Relaxed point defects in NaCrO2 (R-3m)

Each is one defect in a periodic cell, named by the atoms that it adds and removes. Nearby atoms may have rearranged, and its site needn't be the most stable one. Unless it was free, the lattice is the bulk crystal's, which may come from another functional.

One O vacancy (Cr24Na24O47), relaxed in r2SCAN+U:
95
Lattice="-7.4262 -4.3008 5.2918 0 -10.3353 -0.0109 2.9705 -18.9369 10.5729" pbc="T T T"
Na 0.196 -10.437 0.778
Na 0.201 -5.267 0.791
O -2.759 -12.165 2.368
O 0.195 -12.158 2.369
O -1.297 -9.563 2.363
O -2.765 -6.994 2.378
O 0.204 -6.992 2.379
O -1.313 -4.406 2.375
Cr -2.782 -13.866 3.399
Cr 0.144 -13.864 3.43
Cr -4.25 -11.296 3.427
Cr -1.287 -11.312 3.403
Cr -2.785 -8.713 3.427
Cr 0.178 -8.716 3.429
Cr -4.243 -6.127 3.433
Cr -1.278 -6.124 3.434
O -2.759 -15.591 4.481
O 0.198 -15.598 4.481
O -4.26 -13.009 4.481
O -5.733 -10.434 4.478
O -2.761 -10.448 4.48
O 0.2 -10.444 4.484
O -4.269 -7.851 4.482
O -1.303 -7.849 4.485
O -5.733 -5.265 4.488
Na 1.684 -19.904 6.062
Na -2.782 -17.33 6.068
Na 0.198 -17.33 6.065
Na -1.289 -14.788 6.089
Na -4.263 -14.742 6.068
Na 1.682 -14.74 6.062
Na -5.754 -12.154 6.075
Na -2.812 -12.137 6.098
Na 0.238 -12.133 6.092
Na -4.256 -9.572 6.072
Na -1.288 -9.572 6.071
Na -5.747 -6.995 6.085
O -1.278 -21.635 7.648
O -5.723 -19.066 7.637
O 1.697 -21.629 7.658
O -2.782 -19.049 7.661
O 0.186 -19.049 7.66
O -4.253 -16.464 7.661
O -1.279 -16.469 7.663
O 1.693 -16.464 7.661
O -5.759 -13.879 7.665
O -2.784 -13.88 7.656
O 0.183 -13.879 7.656
O -4.251 -11.298 7.671
Cr -1.304 -23.352 8.706
Cr 1.67 -23.351 8.708
Cr -5.736 -20.759 8.71
Cr -2.763 -20.766 8.712
Cr 0.21 -20.766 8.711
Cr -4.286 -18.188 8.709
Cr -1.304 -18.185 8.716
Cr 1.669 -18.182 8.715
Cr -5.739 -15.602 8.719
Cr -2.766 -15.603 8.716
Cr 0.21 -15.6 8.716
Cr -4.278 -13.016 8.72
O -1.279 -25.071 9.757
O 1.693 -25.069 9.759
O -5.758 -22.488 9.765
O -2.786 -22.488 9.762
O 0.184 -22.487 9.761
O -4.248 -19.904 9.768
O -1.277 -19.905 9.767
O 1.692 -19.902 9.767
O -5.764 -17.311 9.777
O -2.787 -17.318 9.769
O 0.186 -17.316 9.77
O -4.25 -14.736 9.77
Na -1.289 -26.792 11.354
Na 1.682 -26.785 11.352
Na -2.779 -24.213 11.352
Na 0.193 -24.211 11.354
Na -4.26 -21.625 11.357
Na -1.292 -21.629 11.354
Na 1.685 -21.628 11.354
Na -2.775 -19.041 11.359
Na 0.197 -19.037 11.359
Na -4.253 -16.459 11.361
O -4.27 -28.516 12.945
O -1.299 -28.517 12.945
O -1.313 -23.36 12.943
O -2.762 -25.932 12.95
O -4.269 -23.347 12.954
O -2.761 -20.766 12.953
Cr -4.246 -30.236 13.996
Cr -2.786 -27.65 14.001
Cr -4.243 -25.067 14.005
Cr -2.783 -22.485 14.005
O -4.268 -31.954 15.049
O -4.271 -26.788 15.055
